Relaxed structures from a DFT study of cyclo[CH(SiCl3)CHCHCHCH] adsorbed on Si-terminated C49-TiSi2(021) (axes a < c < b)

They can include metastable forms and reference structures, such as a clean host or a free molecule. Learned potentials proposed many of the starting structures, and made any amorphous part.

A slab (C5Cl3H5Si61Ti30), relaxed in rev-vdW-DF2 with the first 50 atoms held:
104
Lattice="11.7086 0 0 -1.6479 11.592 0 0 0 27.5" pbc="T T F"
Si 1.822 2.099 6
Si 10.859 4.418 6
Si 8.188 6.736 6
Si 5.517 9.055 6
Si 2.845 11.373 6
Si 8.806 2.053 6.371
Si 6.135 4.371 6.371
Si 3.464 6.689 6.371
Si 0.793 9.008 6.371
Si 9.83 11.326 6.371
Ti 7.108 0.096 7.026
Ti 4.437 2.414 7.026
Ti 1.766 4.732 7.026
Ti -0.906 7.051 7.026
Ti 8.132 9.369 7.026
Ti 11.299 2.226 7.299
Ti 8.627 4.544 7.299
Ti 5.956 6.863 7.299
Ti 3.285 9.181 7.299
Ti 0.614 11.499 7.299
Si 9.6 0.269 7.954
Si 6.929 2.587 7.954
Si 4.258 4.906 7.954
Si 1.586 7.224 7.954
Si -1.085 9.543 7.954
Si 4.876 0.222 8.325
Si 2.205 2.541 8.325
Si -0.466 4.859 8.325
Si 8.571 7.177 8.325
Si 5.9 9.496 8.325
Si 0.732 0.844 9.162
Si 9.77 3.162 9.162
Si 7.098 5.481 9.162
Si 4.427 7.799 9.162
Si 1.756 10.117 9.162
Si 7.717 0.797 9.533
Si 5.045 3.115 9.533
Si 2.374 5.434 9.533
Si -0.297 7.752 9.533
Si 8.74 10.07 9.533
Ti 3.347 1.158 10.188
Ti 0.676 3.477 10.188
Ti 9.713 5.795 10.188
Ti 7.042 8.114 10.188
Ti 4.371 10.432 10.188
Ti 10.209 0.97 10.46
Ti 7.538 3.289 10.46
Ti 4.866 5.607 10.46
Ti 2.195 7.926 10.46
Ti -0.476 10.244 10.46
Si 5.849 1.335 11.136
Si 3.172 3.655 11.134
Si 0.498 5.978 11.136
Si 9.546 8.294 11.148
Si 6.868 10.619 11.148
Si 1.157 1.333 11.501
Si 10.179 3.64 11.503
Si 7.488 5.916 11.479
Si 4.803 8.246 11.479
Si 2.172 10.59 11.503
Si 8.713 1.936 12.313
Si 6.027 4.228 12.313
Si 3.338 6.563 12.313
Si 0.69 8.899 12.313
Si 9.752 11.237 12.305
Si 3.932 1.827 12.808
Si 1.256 4.15 12.808
Si 10.299 6.469 12.882
Si 7.621 8.781 12.866
Si 4.956 11.106 12.882
Ti 11.258 2.196 13.312
Ti 8.574 4.47 13.323
Ti 5.867 6.76 13.256
Ti 3.219 9.118 13.323
Ti 0.589 11.455 13.312
Ti 6.466 2.032 13.615
Ti 3.789 4.366 13.609
Ti 1.102 6.688 13.615
Ti 10.17 9.054 13.579
Ti 7.533 11.343 13.579
Si 8.361 6.962 14.297
Si 5.716 9.257 14.297
Si 4.769 0.136 14.375
Si 2.125 2.449 14.358
Si -0.537 4.741 14.375
Si 8.9 2.156 14.626
Si 6.228 4.455 14.625
Si 3.534 6.793 14.625
Si 0.882 9.115 14.626
Si 9.986 11.506 14.598
H 6.001 6.913 15.905
C 8.134 7.495 16.203
C 6.278 9.106 16.203
C 8.611 8.889 16.447
C 7.591 9.774 16.448
C 6.614 7.619 16.507
H 9.668 9.138 16.573
H 7.689 10.856 16.574
H 8.655 6.721 16.79
H 5.439 9.513 16.791
Si 6.151 7.085 18.245
Cl 6.642 5.099 18.444
Cl 4.115 7.289 18.442
Cl 7.073 8.151 19.73

A slab (C5Cl3H5Si61Ti30), relaxed in rev-vdW-DF2 with the first 50 atoms held:
104
Lattice="11.7086 0 0 -1.6479 11.592 0 0 0 27.5" pbc="T T F"
Si 1.822 2.099 6
Si 10.859 4.418 6
Si 8.188 6.736 6
Si 5.517 9.055 6
Si 2.845 11.373 6
Si 8.806 2.053 6.371
Si 6.135 4.371 6.371
Si 3.464 6.689 6.371
Si 0.793 9.008 6.371
Si 9.83 11.326 6.371
Ti 7.108 0.096 7.026
Ti 4.437 2.414 7.026
Ti 1.766 4.732 7.026
Ti -0.906 7.051 7.026
Ti 8.132 9.369 7.026
Ti 11.299 2.226 7.299
Ti 8.627 4.544 7.299
Ti 5.956 6.863 7.299
Ti 3.285 9.181 7.299
Ti 0.614 11.499 7.299
Si 9.6 0.269 7.954
Si 6.929 2.587 7.954
Si 4.258 4.906 7.954
Si 1.586 7.224 7.954
Si -1.085 9.543 7.954
Si 4.876 0.222 8.325
Si 2.205 2.541 8.325
Si -0.466 4.859 8.325
Si 8.571 7.177 8.325
Si 5.9 9.496 8.325
Si 0.732 0.844 9.162
Si 9.77 3.162 9.162
Si 7.098 5.481 9.162
Si 4.427 7.799 9.162
Si 1.756 10.117 9.162
Si 7.717 0.797 9.533
Si 5.045 3.115 9.533
Si 2.374 5.434 9.533
Si -0.297 7.752 9.533
Si 8.74 10.07 9.533
Ti 3.347 1.158 10.188
Ti 0.676 3.477 10.188
Ti 9.713 5.795 10.188
Ti 7.042 8.114 10.188
Ti 4.371 10.432 10.188
Ti 10.209 0.97 10.46
Ti 7.538 3.289 10.46
Ti 4.866 5.607 10.46
Ti 2.195 7.926 10.46
Ti -0.476 10.244 10.46
Si 5.844 1.337 11.133
Si 3.167 3.661 11.14
Si 0.505 5.973 11.146
Si 9.537 8.296 11.146
Si 6.873 10.606 11.14
Si 1.144 1.325 11.507
Si 10.164 3.604 11.483
Si 7.48 5.933 11.483
Si 4.846 8.275 11.507
Si 2.182 10.609 11.507
Si 8.703 1.912 12.311
Si 6.011 4.248 12.311
Si 3.37 6.582 12.312
Si 0.714 8.918 12.299
Si 9.737 11.218 12.312
Si 3.927 1.833 12.811
Si 4.957 11.101 12.81
Si 1.258 4.155 12.881
Si 10.293 6.465 12.867
Si 7.63 8.786 12.882
Ti 11.246 2.163 13.332
Ti 8.544 4.448 13.255
Ti 5.9 6.801 13.33
Ti 3.257 9.138 13.32
Ti 0.575 11.466 13.32
Ti 6.464 2.051 13.606
Ti 3.776 4.374 13.618
Ti 1.144 6.728 13.555
Ti 10.194 9.034 13.556
Ti 7.494 11.309 13.618
Si 11.029 4.664 14.335
Si 8.403 6.936 14.334
Si 4.801 0.136 14.359
Si 2.131 2.428 14.374
Si 5.798 9.407 14.374
Si 8.894 2.156 14.619
Si 6.226 4.473 14.619
Si 3.546 6.798 14.627
Si 0.922 9.157 14.601
Si 9.926 11.424 14.627
H -0.679 7.327 15.666
C 10.813 5.194 16.256
C 8.952 6.795 16.255
C 10.493 6.705 16.405
C 9.554 4.576 16.78
H 0.02 4.867 16.774
C 8.529 5.458 16.778
H 8.491 7.651 16.774
H 9.493 3.54 17.113
H 7.513 5.243 17.111
Si -0.604 7.42 18.03
Cl 1.446 7.238 18.081
Cl -1.089 9.42 18.072
Cl 10.332 6.53 19.705

A slab (C5Cl3H5Si61Ti30), relaxed in rev-vdW-DF2 with the first 50 atoms held:
104
Lattice="11.7086 0 0 -1.6479 11.592 0 0 0 27.5" pbc="T T F"
Si 1.822 2.099 6
Si 10.859 4.418 6
Si 8.188 6.736 6
Si 5.517 9.055 6
Si 2.845 11.373 6
Si 8.806 2.053 6.371
Si 6.135 4.371 6.371
Si 3.464 6.689 6.371
Si 0.793 9.008 6.371
Si 9.83 11.326 6.371
Ti 7.108 0.096 7.026
Ti 4.437 2.414 7.026
Ti 1.766 4.732 7.026
Ti -0.906 7.051 7.026
Ti 8.132 9.369 7.026
Ti 11.299 2.226 7.299
Ti 8.627 4.544 7.299
Ti 5.956 6.863 7.299
Ti 3.285 9.181 7.299
Ti 0.614 11.499 7.299
Si 9.6 0.269 7.954
Si 6.929 2.587 7.954
Si 4.258 4.906 7.954
Si 1.586 7.224 7.954
Si -1.085 9.543 7.954
Si 4.876 0.222 8.325
Si 2.205 2.541 8.325
Si -0.466 4.859 8.325
Si 8.571 7.177 8.325
Si 5.9 9.496 8.325
Si 0.732 0.844 9.162
Si 9.77 3.162 9.162
Si 7.098 5.481 9.162
Si 4.427 7.799 9.162
Si 1.756 10.117 9.162
Si 7.717 0.797 9.533
Si 5.045 3.115 9.533
Si 2.374 5.434 9.533
Si -0.297 7.752 9.533
Si 8.74 10.07 9.533
Ti 3.347 1.158 10.188
Ti 0.676 3.477 10.188
Ti 9.713 5.795 10.188
Ti 7.042 8.114 10.188
Ti 4.371 10.432 10.188
Ti 10.209 0.97 10.46
Ti 7.538 3.289 10.46
Ti 4.866 5.607 10.46
Ti 2.195 7.926 10.46
Ti -0.476 10.244 10.46
Si 3.173 3.659 11.133
Si 0.501 5.983 11.133
Si 9.548 8.294 11.133
Si 6.873 10.61 11.131
Si 5.841 1.335 11.15
Si 1.137 1.324 11.506
Si 10.189 3.645 11.516
Si 7.516 5.963 11.516
Si 4.85 8.267 11.506
Si 2.144 10.566 11.487
Si 8.722 1.945 12.321
Si 6.04 4.271 12.32
Si 3.365 6.571 12.315
Si 9.725 11.21 12.316
Si 0.707 8.91 12.364
Si 1.246 4.164 12.797
Si 10.29 6.462 12.805
Si 7.639 8.773 12.802
Si 3.914 1.841 12.881
Si 4.97 11.088 12.859
Ti 11.256 2.167 13.343
Ti 8.583 4.492 13.332
Ti 5.904 6.81 13.343
Ti 3.249 9.099 13.275
Ti 0.539 11.455 13.285
Ti 6.483 2.074 13.574
Ti 3.783 4.366 13.614
Ti 1.098 6.716 13.608
Ti 10.189 8.991 13.609
Ti 7.485 11.315 13.612
Si 4.708 0.01 14.275
Si 2.053 2.481 14.345
Si 5.862 9.346 14.344
Si -0.543 4.777 14.364
Si 8.501 7.092 14.367
Si 8.886 2.147 14.638
Si 6.218 4.465 14.637
Si 3.516 6.784 14.633
Si 9.924 11.398 14.631
Si 0.872 9.11 14.794
H 3.565 9.372 15.925
C 3.097 11.527 16.253
H 5.634 0.447 16.649
C 1.476 9.726 16.606
C 2.995 10.022 16.625
C 3.43 0.465 16.728
H 3.231 1.528 16.867
C 0.889 11.058 16.92
H -0.143 11.194 17.243
H 1.158 8.912 17.279
Si 3.798 9.586 18.267
Cl 5.745 10.238 18.273
Cl 3.786 7.532 18.414
Cl 2.837 10.361 19.902

A slab (C5Cl3H5Si61Ti30), relaxed in rev-vdW-DF2 with the first 50 atoms held:
104
Lattice="11.7086 0 0 -1.6479 11.592 0 0 0 27.5" pbc="T T F"
Si 1.822 2.099 6
Si 10.859 4.418 6
Si 8.188 6.736 6
Si 5.517 9.055 6
Si 2.845 11.373 6
Si 8.806 2.053 6.371
Si 6.135 4.371 6.371
Si 3.464 6.689 6.371
Si 0.793 9.008 6.371
Si 9.83 11.326 6.371
Ti 7.108 0.096 7.026
Ti 4.437 2.414 7.026
Ti 1.766 4.732 7.026
Ti -0.906 7.051 7.026
Ti 8.132 9.369 7.026
Ti 11.299 2.226 7.299
Ti 8.627 4.544 7.299
Ti 5.956 6.863 7.299
Ti 3.285 9.181 7.299
Ti 0.614 11.499 7.299
Si 9.6 0.269 7.954
Si 6.929 2.587 7.954
Si 4.258 4.906 7.954
Si 1.586 7.224 7.954
Si -1.085 9.543 7.954
Si 4.876 0.222 8.325
Si 2.205 2.541 8.325
Si -0.466 4.859 8.325
Si 8.571 7.177 8.325
Si 5.9 9.496 8.325
Si 0.732 0.844 9.162
Si 9.77 3.162 9.162
Si 7.098 5.481 9.162
Si 4.427 7.799 9.162
Si 1.756 10.117 9.162
Si 7.717 0.797 9.533
Si 5.045 3.115 9.533
Si 2.374 5.434 9.533
Si -0.297 7.752 9.533
Si 8.74 10.07 9.533
Ti 3.347 1.158 10.188
Ti 0.676 3.477 10.188
Ti 9.713 5.795 10.188
Ti 7.042 8.114 10.188
Ti 4.371 10.432 10.188
Ti 10.209 0.97 10.46
Ti 7.538 3.289 10.46
Ti 4.866 5.607 10.46
Ti 2.195 7.926 10.46
Ti -0.476 10.244 10.46
Si 3.175 3.667 11.146
Si 0.501 5.973 11.129
Si 9.55 8.296 11.146
Si 5.835 1.342 11.154
Si 6.873 10.602 11.154
Si 1.138 1.32 11.506
Si 10.191 3.648 11.515
Si 7.513 5.949 11.506
Si 4.837 8.246 11.467
Si 2.141 10.586 11.467
Si 8.716 1.948 12.317
Si 6.026 4.256 12.317
Si 9.731 11.201 12.317
Si 3.375 6.592 12.354
Si 0.708 8.906 12.354
Si 1.259 4.147 12.819
Si 10.295 6.467 12.819
Si 4.963 11.115 12.848
Si 3.909 1.874 12.864
Si 7.671 8.771 12.864
Ti 3.25 9.142 13.174
Ti 11.252 2.179 13.331
Ti 8.587 4.491 13.331
Ti 5.923 6.798 13.286
Ti 0.554 11.458 13.286
Ti 6.471 2.071 13.593
Ti 1.116 6.682 13.557
Ti 7.506 11.335 13.593
Ti 3.779 4.426 13.657
Ti 10.216 9.001 13.657
Si 4.695 0.025 14.244
Si 5.73 9.288 14.244
Si 2.094 2.455 14.375
Si -0.542 4.771 14.354
Si 8.502 7.055 14.375
Si 8.887 2.145 14.631
Si 6.219 4.489 14.628
Si 9.935 11.426 14.628
Si 3.468 6.938 14.743
Si 1.039 9.047 14.743
C 3.669 8.428 16.085
C 4.982 9.264 16.057
C 2.487 9.455 16.085
C 3.13 10.873 16.056
H 5.258 11.452 16.135
C 4.581 10.673 16.545
H 5.762 8.797 16.682
H 2.558 11.579 16.682
H 3.632 7.857 17.031
H 1.925 9.339 17.029
Si 4.788 10.918 18.39
Cl 5.911 1.255 18.865
Cl 6.76 10.623 18.885
Cl 3.636 9.634 19.513

A slab (C5Cl3H5Si61Ti30), relaxed in rev-vdW-DF2 with the first 50 atoms held:
104
Lattice="11.7086 0 0 -1.6479 11.592 0 0 0 27.5" pbc="T T F"
Si 1.822 2.099 6
Si 10.859 4.418 6
Si 8.188 6.736 6
Si 5.517 9.055 6
Si 2.845 11.373 6
Si 8.806 2.053 6.371
Si 6.135 4.371 6.371
Si 3.464 6.689 6.371
Si 0.793 9.008 6.371
Si 9.83 11.326 6.371
Ti 7.108 0.096 7.026
Ti 4.437 2.414 7.026
Ti 1.766 4.732 7.026
Ti -0.906 7.051 7.026
Ti 8.132 9.369 7.026
Ti 11.299 2.226 7.299
Ti 8.627 4.544 7.299
Ti 5.956 6.863 7.299
Ti 3.285 9.181 7.299
Ti 0.614 11.499 7.299
Si 9.6 0.269 7.954
Si 6.929 2.587 7.954
Si 4.258 4.906 7.954
Si 1.586 7.224 7.954
Si -1.085 9.543 7.954
Si 4.876 0.222 8.325
Si 2.205 2.541 8.325
Si -0.466 4.859 8.325
Si 8.571 7.177 8.325
Si 5.9 9.496 8.325
Si 0.732 0.844 9.162
Si 9.77 3.162 9.162
Si 7.098 5.481 9.162
Si 4.427 7.799 9.162
Si 1.756 10.117 9.162
Si 7.717 0.797 9.533
Si 5.045 3.115 9.533
Si 2.374 5.434 9.533
Si -0.297 7.752 9.533
Si 8.74 10.07 9.533
Ti 3.347 1.158 10.188
Ti 0.676 3.477 10.188
Ti 9.713 5.795 10.188
Ti 7.042 8.114 10.188
Ti 4.371 10.432 10.188
Ti 10.209 0.97 10.46
Ti 7.538 3.289 10.46
Ti 4.866 5.607 10.46
Ti 2.195 7.926 10.46
Ti -0.476 10.244 10.46
Si 5.851 1.33 11.146
Si 3.17 3.656 11.137
Si 0.495 5.978 11.146
Si 9.556 8.284 11.121
Si 6.858 10.624 11.137
Si 1.142 1.317 11.527
Si 10.173 3.644 11.502
Si 7.499 5.904 11.465
Si 4.795 8.246 11.472
Si 2.164 10.594 11.505
Si 8.721 1.939 12.338
Si 6.032 4.223 12.314
Si 3.336 6.563 12.318
Si 0.695 8.894 12.315
Si 9.709 11.201 12.294
Si 7.615 8.786 12.733
Si 3.932 1.827 12.812
Si 1.257 4.155 12.82
Si 10.29 6.487 12.905
Si 4.967 11.11 12.873
Ti 5.873 6.732 13.194
Ti 11.242 2.213 13.329
Ti 8.58 4.497 13.335
Ti 3.237 9.14 13.341
Ti 0.579 11.443 13.36
Ti 10.186 9.038 13.527
Ti 6.473 2.049 13.617
Ti 3.798 4.377 13.612
Ti 1.121 6.697 13.617
Ti 7.537 11.297 13.683
Si 8.27 7.036 14.252
Si 5.72 9.129 14.287
Si 4.782 0.147 14.379
Si 2.155 2.474 14.381
Si -0.541 4.762 14.383
Si 11.647 0.003 14.607
Si 8.911 2.2 14.644
Si 6.237 4.489 14.63
Si 3.596 6.819 14.633
Si 0.914 9.116 14.629
H 10.157 8.757 15.617
C 7.204 10.418 15.697
C 8.709 10.511 15.811
C 8.017 8.083 15.907
C 6.75 8.987 15.911
C 9.205 9.071 16.134
H 6.635 11.178 16.245
H 8.928 11.224 16.633
H 7.932 7.345 16.722
H 6.144 8.833 16.817
Si 9.847 8.976 17.901
Cl -0.327 10.313 18.163
Cl 10.526 7.081 18.264
Cl 8.328 9.437 19.198
